Relaxed surfaces of TeInGaO6 (P42nm)

Miller indices refer to the conventional cell with roughly a = 4.7 Å, c = 9.2 Å. A slab's termination, or an adsorbate's site, needn't be the most stable one. Unless it was free, the lattice is the bulk crystal's, which may come from another functional.

A (110) slab (8 Ga, 8 In, 48 O and 8 Te atoms), relaxed in r2SCAN+rVV10:
72
Lattice="6.5755 0 0 0 9.2296 0 0 0 26.9451" pbc="T T F"
O 0 0.245 7.016
O 0 3.275 7.067
O 0 6.086 7.053
Ga 0 1.67 8.086
In 0 7.841 8.174
Te 0 4.711 8.288
O 2.011 4.795 8.333
O 4.565 4.795 8.333
O 2.041 1.422 8.371
O 4.534 1.422 8.371
O 2.111 7.773 8.485
O 4.464 7.773 8.485
In 3.288 3.154 8.556
Te 3.288 0.027 8.745
Ga 3.288 6.186 8.738
O 0 3.159 9.519
O 0 6.067 9.703
O 0 0.076 9.841
O 3.288 0.099 10.582
O 3.288 6.08 10.603
O 3.288 3.127 10.657
In 0 3.104 11.638
Ga 0 6.159 11.65
Te 0 0.018 11.71
O 1.327 1.438 11.785
O 5.248 1.438 11.785
O 1.368 4.714 11.765
O 5.207 4.714 11.765
O 1.204 7.726 11.827
O 5.372 7.726 11.827
Te 3.288 4.622 11.889
Ga 3.288 1.58 11.97
In 3.288 7.707 12.045
O 3.288 3.144 13.112
O 3.288 5.978 13.231
O 3.288 0.143 13.283
O 0 0.143 13.663
O 0 5.978 13.714
O 0 3.144 13.834
In 0 7.707 14.9
Ga 0 1.58 14.976
Te 0 4.622 15.056
O 2.084 7.726 15.118
O 4.492 7.726 15.118
Te 3.288 0.018 15.235
O 1.961 1.438 15.16
O 4.615 1.438 15.16
O 1.919 4.714 15.18
O 4.656 4.714 15.18
In 3.288 3.104 15.307
Ga 3.288 6.159 15.295
O 0 3.127 16.288
O 0 6.08 16.342
O 0 0.099 16.363
O 3.288 0.076 17.104
O 3.288 6.067 17.242
O 3.288 3.159 17.426
Te 0 0.027 18.2
Ga 0 6.186 18.207
In 0 3.154 18.389
O 1.177 7.773 18.46
O 5.399 7.773 18.46
O 1.246 1.422 18.574
O 5.329 1.422 18.574
O 1.277 4.795 18.613
O 5.298 4.795 18.613
Te 3.288 4.711 18.658
In 3.288 7.841 18.772
Ga 3.288 1.67 18.859
O 3.288 0.245 19.929
O 3.288 3.275 19.878
O 3.288 6.086 19.892

A (110) slab (8 Ga, 8 In, 48 O and 8 Te atoms), relaxed in r2SCAN+rVV10:
72
Lattice="6.5755 0 0 0 9.2296 0 0 0 28.0371" pbc="T T F"
O 0 9.174 7.137
O 3.288 6.13 7.741
O 3.288 3.151 7.832
Te 0 -0.001 8.916
Te 3.288 4.687 8.906
O 1.288 4.764 8.894
O 5.288 4.764 8.894
O 1.369 1.476 8.977
O 5.207 1.476 8.977
In 0 3.107 9.029
Ga 3.288 1.772 9.207
Ga 0 6.174 9.246
O 1.214 7.696 9.166
In 3.288 7.665 9.173
O 5.361 7.696 9.166
O 3.288 3.289 10.302
O 3.288 0.171 10.372
O 3.288 5.969 10.41
O 0 0.165 10.911
O 0 6.039 11.119
O 0 3.187 11.153
O 1.975 1.448 12.328
O 4.601 1.448 12.328
Ga 0 1.567 12.29
In 0 7.791 12.331
O 2.094 7.776 12.322
O 4.482 7.776 12.322
Te 3.288 0.05 12.355
In 3.288 3.144 12.376
Te 0 4.652 12.431
O 1.913 4.743 12.441
O 4.662 4.743 12.441
Ga 3.288 6.174 12.361
O 0 3.106 13.564
O 0 0.144 13.747
O 0 6.104 13.702
O 3.288 0.144 14.29
O 3.288 6.104 14.336
O 3.288 3.106 14.473
O 1.375 4.743 15.596
Te 3.288 4.652 15.606
O 5.201 4.743 15.596
Te 0 0.05 15.683
O 1.313 1.448 15.709
O 5.262 1.448 15.709
Ga 3.288 1.567 15.747
In 0 3.144 15.662
Ga 0 6.174 15.676
O 1.194 7.776 15.715
In 3.288 7.791 15.706
O 5.382 7.776 15.715
O 3.288 3.187 16.884
O 3.288 6.039 16.918
O 3.288 0.165 17.126
O 0 5.969 17.627
O 0 0.171 17.665
O 0 3.289 17.735
Ga 0 1.772 18.83
Ga 3.288 6.174 18.791
In 0 7.665 18.864
O 2.074 7.696 18.871
O 4.502 7.696 18.871
In 3.288 3.107 19.008
Te 3.288 -0.001 19.121
O 1.919 1.476 19.06
O 4.656 1.476 19.06
Te 0 4.687 19.131
O 2 4.764 19.143
O 4.576 4.764 19.143
O 0 3.151 20.205
O 0 6.13 20.296
O 3.288 9.174 20.9

A (100) slab (6 Ga, 6 In, 36 O and 6 Te atoms), relaxed in r2SCAN+rVV10:
54
Lattice="4.6496 0 0 0 9.2296 0 0 0 27.9027" pbc="T T F"
O 1.81 0.265 6.929
O 1.628 6.017 6.991
O 1.365 3.262 7.199
In 2.312 7.82 7.927
Ga 2.096 1.649 8.017
Te 2.168 4.664 8.145
O 3.246 3.165 8.764
O 3.363 6.035 8.858
O 3.439 0.104 8.964
O 0.984 1.485 9.572
O 0.971 4.753 9.577
O 0.937 7.734 9.59
Te 0.01 0.015 10.395
Ga 4.608 6.2 10.436
In 4.539 3.107 10.458
O 3.772 7.742 11.244
O 3.658 1.402 11.33
O 3.575 4.753 11.341
O 1.299 0.109 11.833
O 1.404 3.141 11.948
O 1.311 6.049 11.897
Ga 2.291 1.551 12.763
Te 2.278 4.644 12.785
In 2.301 7.728 12.768
O 3.178 3.136 13.581
O 3.289 0.111 13.711
O 3.255 6.039 13.685
O 0.93 1.424 14.217
O 0.964 4.726 14.192
O 0.853 7.751 14.322
Te 4.603 0.029 15.118
In 4.626 3.114 15.134
Ga 4.616 6.166 15.14
O 3.636 1.435 16.005
O 3.729 7.756 15.955
O 3.624 4.724 16.07
O 1.25 0.139 16.562
O 1.333 6.017 16.573
O 1.448 3.127 16.659
In 2.214 7.722 17.445
Ga 2.283 1.586 17.467
Te 2.335 4.63 17.508
O 3.296 0.138 18.326
O 3.262 3.12 18.313
O 3.308 6.1 18.331
O 1.114 4.719 18.939
O 1.038 1.421 19.044
O 0.921 7.78 19.138
Te 4.493 0.049 19.758
Ga 4.421 6.264 19.886
In 4.636 3.205 19.976
O 3.689 7.877 20.704
O 3.953 1.402 20.912
O 4.134 4.879 20.974

A (201) slab (10 Ga, 10 In, 60 O and 10 Te atoms), relaxed in r2SCAN+rVV10 with the first 37 atoms held:
90
Lattice="4.6496 0 0 0 19.0358 0 0 0 26.9063" pbc="T T F"
O 1.4 13.347 11.179
In 0 0.768 11.362
O 3.294 7.138 11.569
O 0.843 5.476 11.679
Te 2.325 11.768 11.735
O 3.724 17.938 11.846
O 1.355 16.562 11.943
Ga 0 3.729 12.108
O 3.167 10.107 12.186
O 0.925 8.304 12.306
In 2.325 14.761 12.489
O 3.68 2.095 12.696
O 1.482 0.433 12.806
Te 0 6.725 12.862
O 3.25 12.895 12.973
O 0.969 11.519 13.07
Ga 2.325 17.722 13.235
O 3.807 5.065 13.313
O 1.4 3.261 13.433
In 0 9.718 13.616
O 3.294 16.088 13.823
O 0.843 14.426 13.933
Te 2.325 1.682 13.989
O 3.724 7.852 14.1
O 1.355 6.476 14.197
O 3.167 0.022 14.44
Ga 0 12.679 14.362
O 0.925 17.254 14.56
In 2.325 4.675 14.743
O 3.68 11.045 14.95
O 1.482 9.383 15.06
Te 0 15.675 15.117
O 3.25 2.809 15.228
O 0.969 1.433 15.325
Ga 2.325 7.636 15.489
O 3.807 14.015 15.567
O 1.4 12.211 15.687
O 0.649 6.524 7.138
O 0.666 9.383 7.549
O 3.542 3.398 7.902
Ga 4.516 4.933 7.959
O 1.589 1.421 8.233
Te 0.087 7.856 8.402
O 0.47 12.82 8.363
O 3.589 6.346 8.813
O 1.363 4.438 8.912
In 0.021 10.973 8.977
O 3.434 17.388 9.113
Ga 2.412 18.885 9.069
Te 2.346 2.794 9.316
O 0.923 15.64 9.35
O 3.592 9.034 9.423
O 1.321 7.589 9.761
Ga 0.213 13.904 9.779
O 3.361 1.267 9.876
O 0.974 18.425 10.097
In 2.336 5.76 10.339
O 3.585 12.141 10.385
O 1.41 10.477 10.532
Te 4.645 16.778 10.507
O 3.362 3.947 10.576
O 1.078 2.577 10.802
Ga 2.329 8.824 10.993
O 3.759 15.116 10.95
In 0.048 18.647 15.845
O 3.406 5.958 16.059
O 0.94 4.269 16.336
Te 2.342 10.662 16.296
O 3.679 16.861 16.341
O 1.267 15.424 16.51
Ga 4.626 2.599 16.559
O 3.234 8.937 16.639
O 1.118 7.05 16.876
O 3.578 0.974 17.088
In 2.394 13.63 17.132
Te 0.009 5.584 17.481
O 3.244 11.753 17.516
O 1.352 18.231 17.487
O 3.734 3.87 17.847
O 1.163 10.259 17.769
Ga 2.45 16.543 17.768
In 0.126 8.593 17.927
O 1.148 1.891 18.008
Te 2.423 0.462 18.451
O 3.845 6.858 18.624
O 2.796 14.996 18.576
In 2.104 3.448 19.031
O 1.143 5.177 18.987
O 3.218 17.961 19.088
O 2.872 1.661 19.849

A (110) slab (12 Ga, 12 In, 72 O and 12 Te atoms), relaxed in r2SCAN+rVV10 with the first 36 atoms held:
108
Lattice="6.5755 0 0 0 9.2296 0 0 0 33.5206" pbc="T T F"
O 0 0.133 13.746
O 0 6.058 13.808
O 0 3.163 13.925
Te 3.288 0.048 15.116
O 1.979 1.443 15.116
O 4.596 1.443 15.116
Ga 0 1.573 15.116
In 3.288 3.135 15.116
Te 0 4.663 15.116
O 1.917 4.747 15.116
O 4.659 4.747 15.116
Ga 3.288 6.188 15.116
In 0 7.749 15.116
O 2.096 7.777 15.116
O 4.479 7.777 15.116
O 0 3.163 16.308
O 0 6.058 16.425
O 0 0.133 16.487
O 3.288 0.133 17.033
O 3.288 6.058 17.096
O 3.288 3.163 17.212
Te 0 0.048 18.404
O 1.308 1.443 18.404
O 5.267 1.443 18.404
Ga 3.288 1.573 18.404
In 0 3.135 18.404
O 1.371 4.747 18.404
Te 3.288 4.663 18.404
O 5.205 4.747 18.404
Ga 0 6.188 18.404
In 3.288 7.749 18.404
O 1.192 7.777 18.404
O 5.384 7.777 18.404
O 3.288 3.163 19.596
O 3.288 6.058 19.713
O 3.288 0.133 19.775
O 0 0.268 7.075
O 0 3.305 7.111
O 0 6.127 7.1
Ga 0 1.703 8.136
In 0 7.871 8.25
O 2.043 1.462 8.342
O 4.533 1.462 8.342
Te 0 4.745 8.329
O 2.011 4.831 8.321
O 4.565 4.831 8.321
In 3.288 3.193 8.494
O 2.115 7.808 8.457
O 4.461 7.808 8.457
Te 3.288 0.066 8.692
Ga 3.288 6.22 8.686
O 0 3.195 9.571
O 0 6.094 9.751
O 0 0.11 9.905
O 3.288 0.146 10.53
O 3.288 3.166 10.595
O 3.288 6.106 10.551
In 0 3.131 11.725
Ga 0 6.196 11.737
Te 0 0.042 11.788
O 1.328 1.467 11.825
O 5.247 1.467 11.825
O 1.371 4.748 11.785
Te 3.288 4.656 11.825
O 5.205 4.748 11.785
O 1.208 7.752 11.847
O 5.368 7.752 11.847
Ga 3.288 1.606 11.887
In 3.288 7.741 11.95
O 3.288 3.166 13.019
O 3.288 0.162 13.203
O 3.288 6.026 13.161
O 0 0.162 20.318
O 0 6.026 20.36
O 0 3.166 20.501
Ga 0 1.606 21.634
In 0 7.741 21.571
Te 3.288 0.042 21.733
O 1.959 1.467 21.696
O 4.616 1.467 21.696
Te 0 4.656 21.695
O 1.917 4.748 21.736
O 4.659 4.748 21.736
O 2.08 7.752 21.674
O 4.495 7.752 21.674
In 3.288 3.131 21.796
Ga 3.288 6.196 21.783
O 0 3.166 22.926
O 0 0.146 22.99
O 0 6.106 22.97
O 3.288 0.11 23.615
O 3.288 6.094 23.769
O 3.288 3.195 23.949
Te 0 0.066 24.828
Ga 0 6.22 24.835
In 0 3.193 25.027
O 1.173 7.808 25.064
O 5.403 7.808 25.064
O 1.245 1.462 25.179
O 5.331 1.462 25.179
Te 3.288 4.745 25.191
O 1.277 4.831 25.2
O 5.298 4.831 25.2
In 3.288 7.871 25.271
Ga 3.288 1.703 25.384
O 3.288 0.268 26.446
O 3.288 3.305 26.409
O 3.288 6.127 26.42
